Relaxed surfaces of Mg2Co5SiB2 (P4/mbm)

Miller indices refer to the conventional cell with roughly a = 8.7 Å, c = 2.7 Å. A slab's termination, or an adsorbate's site, needn't be the most stable one. Unless it was free, the lattice is the bulk crystal's, which may come from another functional.

A (110) slab (16 B, 40 Co, 16 Mg and 8 Si atoms), relaxed in RPBE:
80
Lattice="5.5286 0 0 0 12.4443 0 0 0 26.7643" pbc="T T F"
Si 0 0.075 7.486
Si 2.764 6.147 7.486
Mg 2.764 9.301 8.037
Mg 0 9.365 8.037
Co 1.389 1.767 8.123
Co 4.14 1.767 8.123
Co 1.376 4.455 8.123
Co 4.153 4.455 8.123
B 0 3.067 8.616
B 2.764 3.155 8.616
Co 1.379 7.155 8.943
Co 4.15 7.155 8.943
Co 1.386 11.512 8.943
Co 4.143 11.512 8.943
Mg 0 0.922 10.29
Mg 2.764 0.912 10.258
Co 1.382 3.111 10.267
Co 4.146 3.111 10.267
Mg 0 5.31 10.258
Mg 2.764 5.3 10.29
B 0 7.806 10.288
B 2.764 7.8 10.255
Co 1.382 9.333 10.265
Co 4.146 9.333 10.265
B 0 10.867 10.255
B 2.764 10.861 10.288
Co 1.387 7.139 11.645
Co 4.142 7.139 11.645
Co 1.378 11.527 11.645
Co 4.151 11.527 11.645
B 0 3.111 11.771
B 2.764 3.111 11.771
Co 1.383 1.76 12.467
Co 4.145 1.76 12.467
Co 1.381 4.462 12.467
Co 4.148 4.462 12.467
Mg 0 9.33 12.466
Mg 2.764 9.337 12.466
Si 0 0.003 13.388
Si 0 6.225 13.376
Si 2.764 6.219 13.388
Si 2.764 12.441 13.376
Mg 0 3.108 14.299
Mg 2.764 3.115 14.299
Co 1.383 7.982 14.298
Co 4.145 7.982 14.298
Co 1.381 10.684 14.298
Co 4.148 10.684 14.298
B 0 9.333 14.993
B 2.764 9.333 14.993
Co 1.387 0.917 15.119
Co 4.142 0.917 15.119
Co 1.378 5.305 15.119
Co 4.151 5.305 15.119
B 0 1.584 16.477
B 2.764 1.577 16.509
Co 1.382 3.111 16.499
Co 4.146 3.111 16.499
B 0 4.645 16.509
B 2.764 4.639 16.477
Mg 0 7.144 16.474
Mg 2.764 7.135 16.506
Co 1.382 9.333 16.497
Co 4.146 9.333 16.497
Mg 0 11.532 16.506
Mg 2.764 11.522 16.474
Co 1.379 0.933 17.822
Co 4.15 0.933 17.822
Co 1.386 5.29 17.822
Co 4.143 5.29 17.822
B 0 9.29 18.149
B 2.764 9.377 18.149
Co 1.389 7.989 18.641
Co 4.14 7.989 18.641
Co 1.376 10.678 18.641
Co 4.153 10.678 18.641
Mg 0 3.143 18.727
Mg 2.764 3.079 18.727
Si 0 6.297 19.279
Si 2.764 12.369 19.279

A (110) slab with H added as an adsorbate (16 B, 40 Co, 1 H, 16 Mg and 8 Si atoms), relaxed in RPBE with the first 54 atoms held:
81
Lattice="5.5286 0 0 0 12.4443 0 0 0 26.7643" pbc="T T F"
Si 0 0.075 6.236
Si 2.764 6.147 6.236
Mg 2.764 9.301 6.787
Mg 0 9.365 6.787
Co 1.389 1.767 6.873
Co 4.14 1.767 6.873
Co 1.376 4.455 6.873
Co 4.153 4.455 6.873
B 0 3.067 7.366
B 2.764 3.155 7.366
Co 1.379 7.155 7.693
Co 4.15 7.155 7.693
Co 1.386 11.512 7.693
Co 4.143 11.512 7.693
Mg 0 0.922 9.04
Mg 2.764 0.912 9.008
Co 1.382 3.111 9.017
Co 4.146 3.111 9.017
Mg 0 5.31 9.008
Mg 2.764 5.3 9.04
B 0 7.806 9.038
B 2.764 7.8 9.005
Co 1.382 9.333 9.015
Co 4.146 9.333 9.015
B 0 10.867 9.005
B 2.764 10.861 9.038
Co 1.387 7.139 10.395
Co 4.142 7.139 10.395
Co 1.378 11.527 10.395
Co 4.151 11.527 10.395
B 0 3.111 10.521
B 2.764 3.111 10.521
Co 1.383 1.76 11.217
Co 4.145 1.76 11.217
Co 1.381 4.462 11.217
Co 4.148 4.462 11.217
Mg 0 9.33 11.216
Mg 2.764 9.337 11.216
Si 0 0.003 12.138
Si 0 6.225 12.126
Si 2.764 6.219 12.138
Si 2.764 12.441 12.126
Mg 0 3.108 13.049
Mg 2.764 3.115 13.049
Co 1.383 7.982 13.048
Co 4.145 7.982 13.048
Co 1.381 10.684 13.048
Co 4.148 10.684 13.048
B 0 9.333 13.743
B 2.764 9.333 13.743
Co 1.387 0.917 13.869
Co 4.142 0.917 13.869
Co 1.378 5.305 13.869
Co 4.151 5.305 13.869
B 0 1.607 15.207
B 2.764 4.646 15.236
Mg 0 7.151 15.228
Co 1.383 9.34 15.25
Co 4.145 9.34 15.25
Mg 0 11.524 15.173
Mg 2.764 11.526 15.212
B 2.764 1.578 15.261
Co 1.383 3.108 15.262
Co 4.145 3.108 15.262
B 0 4.651 15.266
Mg 2.764 7.141 15.265
Co 1.363 0.908 16.591
Co 4.165 0.908 16.591
Co 1.384 5.302 16.577
Co 4.145 5.302 16.577
B 0 9.326 16.904
B 2.764 9.416 16.891
H 0 12.15 17.217
Co 1.386 8.031 17.396
Co 4.143 8.031 17.396
Co 1.37 10.753 17.374
Co 4.159 10.753 17.374
Mg 2.764 3.083 17.483
Mg 0 3.172 17.483
Si 0 6.328 18.029
Si 2.764 12.405 18.094

A (110) slab with H added as an adsorbate (16 B, 40 Co, 1 H, 16 Mg and 8 Si atoms), relaxed in RPBE with the first 54 atoms held:
81
Lattice="5.5286 0 0 0 12.4443 0 0 0 26.7643" pbc="T T F"
Si 0 0.075 6.236
Si 2.764 6.147 6.236
Mg 2.764 9.301 6.787
Mg 0 9.365 6.787
Co 1.389 1.767 6.873
Co 4.14 1.767 6.873
Co 1.376 4.455 6.873
Co 4.153 4.455 6.873
B 0 3.067 7.366
B 2.764 3.155 7.366
Co 1.379 7.155 7.693
Co 4.15 7.155 7.693
Co 1.386 11.512 7.693
Co 4.143 11.512 7.693
Mg 0 0.922 9.04
Mg 2.764 0.912 9.008
Co 1.382 3.111 9.017
Co 4.146 3.111 9.017
Mg 0 5.31 9.008
Mg 2.764 5.3 9.04
B 0 7.806 9.038
B 2.764 7.8 9.005
Co 1.382 9.333 9.015
Co 4.146 9.333 9.015
B 0 10.867 9.005
B 2.764 10.861 9.038
Co 1.387 7.139 10.395
Co 4.142 7.139 10.395
Co 1.378 11.527 10.395
Co 4.151 11.527 10.395
B 0 3.111 10.521
B 2.764 3.111 10.521
Co 1.383 1.76 11.217
Co 4.145 1.76 11.217
Co 1.381 4.462 11.217
Co 4.148 4.462 11.217
Mg 0 9.33 11.216
Mg 2.764 9.337 11.216
Si 0 0.003 12.138
Si 0 6.225 12.126
Si 2.764 6.219 12.138
Si 2.764 12.441 12.126
Mg 0 3.108 13.049
Mg 2.764 3.115 13.049
Co 1.383 7.982 13.048
Co 4.145 7.982 13.048
Co 1.381 10.684 13.048
Co 4.148 10.684 13.048
B 0 9.333 13.743
B 2.764 9.333 13.743
Co 1.387 0.917 13.869
Co 4.142 0.917 13.869
Co 1.378 5.305 13.869
Co 4.151 5.305 13.869
B 0 1.601 15.181
B 2.764 1.597 15.25
Co 1.381 3.116 15.246
Co 4.148 3.116 15.246
B 2.764 4.642 15.233
Mg 0 7.145 15.218
Mg 2.764 7.136 15.249
Co 1.383 9.337 15.247
Co 4.146 9.337 15.247
Mg 2.764 11.533 15.238
B 0 4.654 15.259
Mg 0 11.535 15.264
Co 1.356 0.963 16.622
Co 4.172 0.963 16.622
Co 1.384 5.3 16.569
Co 4.144 5.3 16.569
B 0 9.249 16.888
B 2.764 9.332 16.9
Co 1.384 7.957 17.391
Co 4.145 7.957 17.391
Co 1.385 10.627 17.402
Co 4.144 10.627 17.402
Mg 2.764 3.13 17.467
Mg 0 3.199 17.472
H 0 1.033 17.639
Si 2.764 12.318 18.019
Si 0 6.272 18.055

A (110) slab with H added as an adsorbate (16 B, 40 Co, 1 H, 16 Mg and 8 Si atoms), relaxed in RPBE with the first 54 atoms held:
81
Lattice="5.5286 0 0 0 12.4443 0 0 0 26.7643" pbc="T T F"
Si 0 0.075 6.236
Si 2.764 6.147 6.236
Mg 2.764 9.301 6.787
Mg 0 9.365 6.787
Co 1.389 1.767 6.873
Co 4.14 1.767 6.873
Co 1.376 4.455 6.873
Co 4.153 4.455 6.873
B 0 3.067 7.366
B 2.764 3.155 7.366
Co 1.379 7.155 7.693
Co 4.15 7.155 7.693
Co 1.386 11.512 7.693
Co 4.143 11.512 7.693
Mg 0 0.922 9.04
Mg 2.764 0.912 9.008
Co 1.382 3.111 9.017
Co 4.146 3.111 9.017
Mg 0 5.31 9.008
Mg 2.764 5.3 9.04
B 0 7.806 9.038
B 2.764 7.8 9.005
Co 1.382 9.333 9.015
Co 4.146 9.333 9.015
B 0 10.867 9.005
B 2.764 10.861 9.038
Co 1.387 7.139 10.395
Co 4.142 7.139 10.395
Co 1.378 11.527 10.395
Co 4.151 11.527 10.395
B 0 3.111 10.521
B 2.764 3.111 10.521
Co 1.383 1.76 11.217
Co 4.145 1.76 11.217
Co 1.381 4.462 11.217
Co 4.148 4.462 11.217
Mg 0 9.33 11.216
Mg 2.764 9.337 11.216
Si 0 0.003 12.138
Si 0 6.225 12.126
Si 2.764 6.219 12.138
Si 2.764 12.441 12.126
Mg 0 3.108 13.049
Mg 2.764 3.115 13.049
Co 1.383 7.982 13.048
Co 4.145 7.982 13.048
Co 1.381 10.684 13.048
Co 4.148 10.684 13.048
B 0 9.333 13.743
B 2.764 9.333 13.743
Co 1.387 0.917 13.869
Co 4.142 0.917 13.869
Co 1.378 5.305 13.869
Co 4.151 5.305 13.869
B 0 1.576 15.224
B 2.764 4.638 15.227
Mg 0 7.14 15.215
Mg 2.764 7.132 15.248
Mg 2.764 11.521 15.237
B 2.764 1.58 15.253
Co 1.381 3.114 15.254
Co 4.148 3.114 15.254
B 0 4.646 15.257
Co 1.384 9.329 15.253
Co 4.145 9.329 15.253
Mg 0 11.529 15.277
Co 1.389 0.959 16.572
Co 4.14 0.959 16.572
Co 1.383 5.295 16.568
Co 4.145 5.295 16.568
B 0 9.253 16.857
B 2.764 9.332 16.921
Co 1.385 7.956 17.38
Co 4.144 7.956 17.38
Co 1.364 10.671 17.444
Co 4.165 10.671 17.444
Mg 2.764 3.097 17.49
Mg 0 3.156 17.489
Si 2.764 12.351 18.02
Si 0 6.272 18.051
H 0 11.023 18.319

A (110) slab with H added as an adsorbate (16 B, 40 Co, 1 H, 16 Mg and 8 Si atoms), relaxed in RPBE with the first 54 atoms held:
81
Lattice="5.5286 0 0 0 12.4443 0 0 0 26.7643" pbc="T T F"
Si 0 0.075 6.236
Si 2.764 6.147 6.236
Mg 2.764 9.301 6.787
Mg 0 9.365 6.787
Co 1.389 1.767 6.873
Co 4.14 1.767 6.873
Co 1.376 4.455 6.873
Co 4.153 4.455 6.873
B 0 3.067 7.366
B 2.764 3.155 7.366
Co 1.379 7.155 7.693
Co 4.15 7.155 7.693
Co 1.386 11.512 7.693
Co 4.143 11.512 7.693
Mg 0 0.922 9.04
Mg 2.764 0.912 9.008
Co 1.382 3.111 9.017
Co 4.146 3.111 9.017
Mg 0 5.31 9.008
Mg 2.764 5.3 9.04
B 0 7.806 9.038
B 2.764 7.8 9.005
Co 1.382 9.333 9.015
Co 4.146 9.333 9.015
B 0 10.867 9.005
B 2.764 10.861 9.038
Co 1.387 7.139 10.395
Co 4.142 7.139 10.395
Co 1.378 11.527 10.395
Co 4.151 11.527 10.395
B 0 3.111 10.521
B 2.764 3.111 10.521
Co 1.383 1.76 11.217
Co 4.145 1.76 11.217
Co 1.381 4.462 11.217
Co 4.148 4.462 11.217
Mg 0 9.33 11.216
Mg 2.764 9.337 11.216
Si 0 0.003 12.138
Si 0 6.225 12.126
Si 2.764 6.219 12.138
Si 2.764 12.441 12.126
Mg 0 3.108 13.049
Mg 2.764 3.115 13.049
Co 1.383 7.982 13.048
Co 4.145 7.982 13.048
Co 1.381 10.684 13.048
Co 4.148 10.684 13.048
B 0 9.333 13.743
B 2.764 9.333 13.743
Co 1.387 0.917 13.869
Co 4.142 0.917 13.869
Co 1.378 5.305 13.869
Co 4.151 5.305 13.869
B 0.009 1.573 15.238
B 2.759 1.583 15.25
Co 4.151 3.115 15.247
B 2.764 4.638 15.226
Mg 5.526 7.144 15.224
Co 1.379 9.335 15.246
Mg 2.761 11.521 15.227
Co 1.383 3.111 15.253
B 0.001 4.645 15.257
Mg 2.763 7.135 15.255
Co 4.147 9.335 15.258
Mg 5.524 11.535 15.277
Co 4.128 0.958 16.547
Co 1.389 0.938 16.59
Co 1.385 5.292 16.571
Co 4.143 5.29 16.568
B 5.509 9.28 16.897
B 2.758 9.357 16.884
Co 1.378 7.98 17.383
Co 4.131 7.971 17.402
Co 1.365 10.652 17.395
Co 4.13 10.665 17.433
Mg 0 3.147 17.478
Mg 2.766 3.096 17.486
Si 5.526 6.287 18.036
Si 2.805 12.338 18.019
H 4.003 11.385 18.869

A (311) slab (16 B, 40 Co, 16 Mg and 8 Si atoms), relaxed in RPBE:
80
Lattice="9.2234 0 0 -2.4854 11.8333 0 0 0 22.132" pbc="T T F"
Co 2.969 11.133 7.435
Mg 4.453 8.789 7.542
Mg 0.236 6.96 7.56
B 1.579 3.368 7.71
Co 2.365 1.554 7.973
Co -0.216 4.333 8.042
Mg -0.233 1.683 8.062
Si 6.785 5.218 8.109
B 6.834 9.636 8.098
B 6.483 0.787 8.161
Mg 4.092 3.576 8.194
Co 2.108 5.289 8.178
Co 6.77 7.658 8.186
Si 0.815 11.142 8.172
Co 5.458 11.179 8.168
Co 6.603 2.869 8.364
Co 4.583 6.27 8.432
B 2.788 7.178 8.519
Co 2.005 9.074 8.6
Co -1.424 11.276 8.948
Co 4.738 1.123 9.095
B 0.71 5.143 9.57
Mg -0.535 8.846 9.563
Co 1.582 3.255 9.696
Co -1.065 6.143 9.898
Co 6.08 9.444 9.94
Mg 3.653 10.577 9.858
B 6.087 11.497 10.045
Si 2.541 1.091 10.136
Co 7.17 1.138 10.087
B 5.686 2.604 10.08
Co 1.304 7.071 10.056
Co 5.728 4.629 10.234
Si 5.92 7.028 10.171
Co 3.702 7.957 10.253
Mg 8.248 3.448 10.367
Mg 3.188 5.276 10.505
Co 1.035 10.805 10.541
B 1.916 8.947 10.588
Co 0.321 1.199 11.038
Co 3.931 2.837 11.094
B -0.149 6.922 11.544
Co 0.732 5.064 11.591
Mg -1.421 10.594 11.627
Mg 5.228 0.588 11.765
Co 7.288 7.912 11.879
Co 5.263 11.241 11.898
Si 1.712 2.945 11.996
Co 6.306 2.898 12.045
Si 5.071 8.842 11.961
B 7.79 1.432 12.052
B 4.904 4.372 12.087
Co 0.463 8.798 12.076
Co 4.91 6.425 12.192
Co 2.833 9.726 12.234
Mg 7.337 5.293 12.274
Co 2.671 0.781 12.436
Mg 2.302 7.023 12.569
B 1.057 10.726 12.562
Co -0.485 2.913 13.037
Co 3.191 4.593 13.184
Co -0.238 6.795 13.532
B -1.02 8.692 13.613
Co 6.407 9.599 13.7
Co 6.873 1.167 13.768
Mg 0.161 0.46 13.938
Co 4.22 8.211 13.946
B 6.993 3.249 13.971
Si 0.952 4.727 13.96
Co 5.532 4.69 13.964
B 4.156 6.234 14.034
Co -0.341 10.58 13.954
Si 4.205 10.651 14.023
Mg 4.486 2.353 14.07
Co 1.983 11.537 14.09
Co 1.887 2.482 14.159
B 2.674 0.668 14.422
Mg 6.538 7.08 14.59
Mg 1.531 8.91 14.572
Co 8.022 4.737 14.697

A (311) slab with H added as an adsorbate (16 B, 40 Co, 1 H, 16 Mg and 8 Si atoms), relaxed in RPBE with the first 42 atoms held:
81
Lattice="9.2234 0 0 -2.4854 11.8333 0 0 0 22.132" pbc="T T F"
Co 2.969 11.133 6.185
Mg 0.236 6.96 6.31
Mg 4.453 8.789 6.292
B 1.579 3.368 6.46
Co 2.365 1.554 6.723
Mg -0.233 1.683 6.812
Co -0.216 4.333 6.792
B 6.834 9.636 6.848
B 6.483 0.787 6.911
Mg 4.092 3.576 6.944
Si 6.785 5.218 6.859
Co 2.108 5.289 6.928
Co 6.77 7.658 6.936
Si 0.815 11.142 6.922
Co 5.458 11.179 6.918
Co 6.603 2.869 7.114
Co 4.583 6.27 7.182
B 2.788 7.178 7.269
Co 2.005 9.074 7.35
Co -1.424 11.276 7.698
Co 4.738 1.123 7.845
B 0.71 5.143 8.32
Mg -0.535 8.846 8.313
Co 1.582 3.255 8.446
Co -1.065 6.143 8.648
Mg 3.653 10.577 8.608
Co 6.08 9.444 8.69
Co 7.17 1.138 8.837
B 5.686 2.604 8.83
Co 1.304 7.071 8.806
B 6.087 11.497 8.795
Si 2.541 1.091 8.886
Si 5.92 7.028 8.921
Co 5.728 4.629 8.984
Co 3.702 7.957 9.003
Mg 8.248 3.448 9.117
Mg 3.188 5.276 9.255
B 1.916 8.947 9.338
Co 1.035 10.805 9.291
Co 0.321 1.199 9.788
Co 3.931 2.837 9.844
B -0.149 6.922 10.294
Co 0.737 5.065 10.34
Mg -1.419 10.594 10.377
Mg 5.226 0.592 10.512
Co 7.288 7.911 10.631
Co 5.266 11.233 10.647
Si 1.711 2.946 10.747
Si 5.07 8.837 10.706
B 7.788 1.425 10.8
Co 6.303 2.904 10.801
Co 0.464 8.803 10.823
B 4.894 4.368 10.86
Co 4.913 6.414 10.948
Mg 7.344 5.289 11.031
Co 2.832 9.73 10.981
Co 2.669 0.782 11.186
Mg 2.306 7.03 11.311
B 1.058 10.729 11.311
Co -0.473 2.903 11.789
Co 3.18 4.599 11.938
Co -0.208 6.81 12.266
B -1.017 8.69 12.368
Co 6.408 9.59 12.447
Co 6.876 1.142 12.507
Mg 0.163 0.453 12.693
B 6.994 3.201 12.703
Si 0.899 4.732 12.717
Co 4.23 8.209 12.691
Co -0.336 10.579 12.704
Mg 4.495 2.371 12.824
Co 5.554 4.716 12.773
B 4.133 6.229 12.777
Si 4.203 10.638 12.779
Co 1.983 11.544 12.837
Co 1.891 2.484 12.911
B 2.681 0.675 13.172
Mg 6.563 7.09 13.344
Mg 1.55 8.916 13.318
Co 7.933 4.696 13.476
H 6.516 5.182 14.174

A (311) slab with H added as an adsorbate (16 B, 40 Co, 1 H, 16 Mg and 8 Si atoms), relaxed in RPBE with the first 42 atoms held:
81
Lattice="9.2234 0 0 -2.4854 11.8333 0 0 0 22.132" pbc="T T F"
Co 2.969 11.133 6.185
Mg 0.236 6.96 6.31
Mg 4.453 8.789 6.292
B 1.579 3.368 6.46
Co 2.365 1.554 6.723
Mg -0.233 1.683 6.812
Co -0.216 4.333 6.792
B 6.834 9.636 6.848
B 6.483 0.787 6.911
Mg 4.092 3.576 6.944
Si 6.785 5.218 6.859
Co 2.108 5.289 6.928
Co 6.77 7.658 6.936
Si 0.815 11.142 6.922
Co 5.458 11.179 6.918
Co 6.603 2.869 7.114
Co 4.583 6.27 7.182
B 2.788 7.178 7.269
Co 2.005 9.074 7.35
Co -1.424 11.276 7.698
Co 4.738 1.123 7.845
B 0.71 5.143 8.32
Mg -0.535 8.846 8.313
Co 1.582 3.255 8.446
Co -1.065 6.143 8.648
Mg 3.653 10.577 8.608
Co 6.08 9.444 8.69
Co 7.17 1.138 8.837
B 5.686 2.604 8.83
Co 1.304 7.071 8.806
B 6.087 11.497 8.795
Si 2.541 1.091 8.886
Si 5.92 7.028 8.921
Co 5.728 4.629 8.984
Co 3.702 7.957 9.003
Mg 8.248 3.448 9.117
Mg 3.188 5.276 9.255
B 1.916 8.947 9.338
Co 1.035 10.805 9.291
Co 0.321 1.199 9.788
Co 3.931 2.837 9.844
B -0.149 6.922 10.294
Co 0.73 5.067 10.342
Mg -1.423 10.591 10.379
Mg 5.227 0.59 10.514
Co 7.286 7.908 10.636
Si 1.71 2.946 10.749
Si 5.069 8.841 10.706
Co 5.264 11.239 10.65
B 7.789 1.431 10.802
Co 6.308 2.899 10.797
B 4.891 4.367 10.84
Co 0.465 8.802 10.823
Co 4.911 6.424 10.944
Mg 7.335 5.292 11.022
Co 2.836 9.729 10.982
Co 2.666 0.778 11.185
Mg 2.304 7.027 11.315
B 1.058 10.728 11.311
Co -0.48 2.91 11.806
Co 3.169 4.593 11.933
Co -0.219 6.805 12.265
B -1.019 8.692 12.356
Co 6.875 1.161 12.515
Co 6.404 9.578 12.452
Mg 0.154 0.442 12.702
B 6.997 3.254 12.714
Si 0.913 4.714 12.708
Co 5.515 4.673 12.701
Co 4.237 8.204 12.695
Co -0.336 10.572 12.704
Mg 4.481 2.349 12.819
B 4.148 6.231 12.775
Si 4.207 10.647 12.778
Co 1.985 11.539 12.838
Co 1.884 2.466 12.911
B 2.674 0.661 13.173
Mg 1.56 8.923 13.317
Mg 6.561 7.058 13.397
Co 7.966 4.776 13.467
H 7.292 5.637 14.582

A (311) slab with H added as an adsorbate (16 B, 40 Co, 1 H, 16 Mg and 8 Si atoms), relaxed in RPBE with the first 42 atoms held:
81
Lattice="9.2234 0 0 -2.4854 11.8333 0 0 0 22.132" pbc="T T F"
Co 2.969 11.133 6.185
Mg 0.236 6.96 6.31
Mg 4.453 8.789 6.292
B 1.579 3.368 6.46
Co 2.365 1.554 6.723
Mg -0.233 1.683 6.812
Co -0.216 4.333 6.792
B 6.834 9.636 6.848
B 6.483 0.787 6.911
Mg 4.092 3.576 6.944
Si 6.785 5.218 6.859
Co 2.108 5.289 6.928
Co 6.77 7.658 6.936
Si 0.815 11.142 6.922
Co 5.458 11.179 6.918
Co 6.603 2.869 7.114
Co 4.583 6.27 7.182
B 2.788 7.178 7.269
Co 2.005 9.074 7.35
Co -1.424 11.276 7.698
Co 4.738 1.123 7.845
B 0.71 5.143 8.32
Mg -0.535 8.846 8.313
Co 1.582 3.255 8.446
Co -1.065 6.143 8.648
Mg 3.653 10.577 8.608
Co 6.08 9.444 8.69
Co 7.17 1.138 8.837
B 5.686 2.604 8.83
Co 1.304 7.071 8.806
B 6.087 11.497 8.795
Si 2.541 1.091 8.886
Si 5.92 7.028 8.921
Co 5.728 4.629 8.984
Co 3.702 7.957 9.003
Mg 8.248 3.448 9.117
Mg 3.188 5.276 9.255
B 1.916 8.947 9.338
Co 1.035 10.805 9.291
Co 0.321 1.199 9.788
Co 3.931 2.837 9.844
B -0.149 6.922 10.294
Co 0.736 5.062 10.34
Mg -1.424 10.588 10.384
Mg 5.222 0.59 10.51
Co 7.284 7.908 10.63
Co 5.258 11.241 10.646
Si 1.712 2.941 10.745
Si 5.085 8.858 10.73
B 7.789 1.434 10.8
Co 6.306 2.901 10.791
B 4.904 4.374 10.835
Co 0.466 8.802 10.833
Co 4.914 6.426 10.939
Mg 7.337 5.289 11.019
Co 2.837 9.731 10.979
Co 2.665 0.77 11.19
Mg 2.308 7.026 11.32
B 1.049 10.721 11.314
Co -0.487 2.92 11.78
Co 3.195 4.595 11.932
Co -0.227 6.775 12.272
B -0.997 8.659 12.329
Co 6.859 1.156 12.505
Co 6.468 9.621 12.515
Mg 0.157 0.498 12.683
B 6.989 3.229 12.723
Si 0.956 4.724 12.715
Co 5.538 4.69 12.713
Co 4.239 8.203 12.698
Co -0.382 10.576 12.749
Mg 4.491 2.356 12.817
B 4.156 6.226 12.778
Si 4.209 10.643 12.764
Co 1.97 11.531 12.831
Co 1.902 2.493 12.907
B 2.687 0.681 13.174
Mg 6.55 7.077 13.329
Mg 1.544 8.92 13.318
Co 8.019 4.721 13.444
H -1.866 10.542 13.584

A (311) slab with H added as an adsorbate (16 B, 40 Co, 1 H, 16 Mg and 8 Si atoms), relaxed in RPBE with the first 42 atoms held:
81
Lattice="9.2234 0 0 -2.4854 11.8333 0 0 0 22.132" pbc="T T F"
Co 2.969 11.133 6.185
Mg 0.236 6.96 6.31
Mg 4.453 8.789 6.292
B 1.579 3.368 6.46
Co 2.365 1.554 6.723
Mg -0.233 1.683 6.812
Co -0.216 4.333 6.792
B 6.834 9.636 6.848
B 6.483 0.787 6.911
Mg 4.092 3.576 6.944
Si 6.785 5.218 6.859
Co 2.108 5.289 6.928
Co 6.77 7.658 6.936
Si 0.815 11.142 6.922
Co 5.458 11.179 6.918
Co 6.603 2.869 7.114
Co 4.583 6.27 7.182
B 2.788 7.178 7.269
Co 2.005 9.074 7.35
Co -1.424 11.276 7.698
Co 4.738 1.123 7.845
B 0.71 5.143 8.32
Mg -0.535 8.846 8.313
Co 1.582 3.255 8.446
Co -1.065 6.143 8.648
Mg 3.653 10.577 8.608
Co 6.08 9.444 8.69
Co 7.17 1.138 8.837
B 5.686 2.604 8.83
Co 1.304 7.071 8.806
B 6.087 11.497 8.795
Si 2.541 1.091 8.886
Si 5.92 7.028 8.921
Co 5.728 4.629 8.984
Co 3.702 7.957 9.003
Mg 8.248 3.448 9.117
Mg 3.188 5.276 9.255
B 1.916 8.947 9.338
Co 1.035 10.805 9.291
Co 0.321 1.199 9.788
Co 3.931 2.837 9.844
B -0.149 6.922 10.294
Co 0.737 5.064 10.341
Mg -1.431 10.585 10.385
Mg 5.225 0.588 10.517
Co 7.287 7.91 10.63
Co 5.263 11.239 10.649
Si 1.709 2.942 10.744
Si 5.077 8.842 10.732
B 7.792 1.435 10.799
Co 6.306 2.898 10.792
B 4.904 4.373 10.836
Co 0.463 8.797 10.823
Co 4.914 6.426 10.943
Mg 7.342 5.288 11.026
Co 2.831 9.721 10.982
Co 2.664 0.78 11.184
Mg 2.313 7.031 11.323
B 1.05 10.724 11.309
Co -0.485 2.916 11.78
Co 3.188 4.587 11.934
Co -0.23 6.8 12.274
B -1.013 8.688 12.366
Co 6.873 1.183 12.516
Co 6.391 9.587 12.52
Mg 0.153 0.457 12.69
B 6.992 3.252 12.72
Si 0.945 4.738 12.71
Co 5.526 4.691 12.713
Co 4.252 8.228 12.75
Co -0.348 10.578 12.698
Si 4.163 10.691 12.729
Mg 4.481 2.351 12.828
B 4.152 6.226 12.775
Co 1.96 11.544 12.839
Co 1.878 2.488 12.908
B 2.661 0.679 13.17
Mg 6.564 7.044 13.327
Mg 1.535 8.913 13.32
Co 8.019 4.724 13.455
H 5.519 8.752 13.715
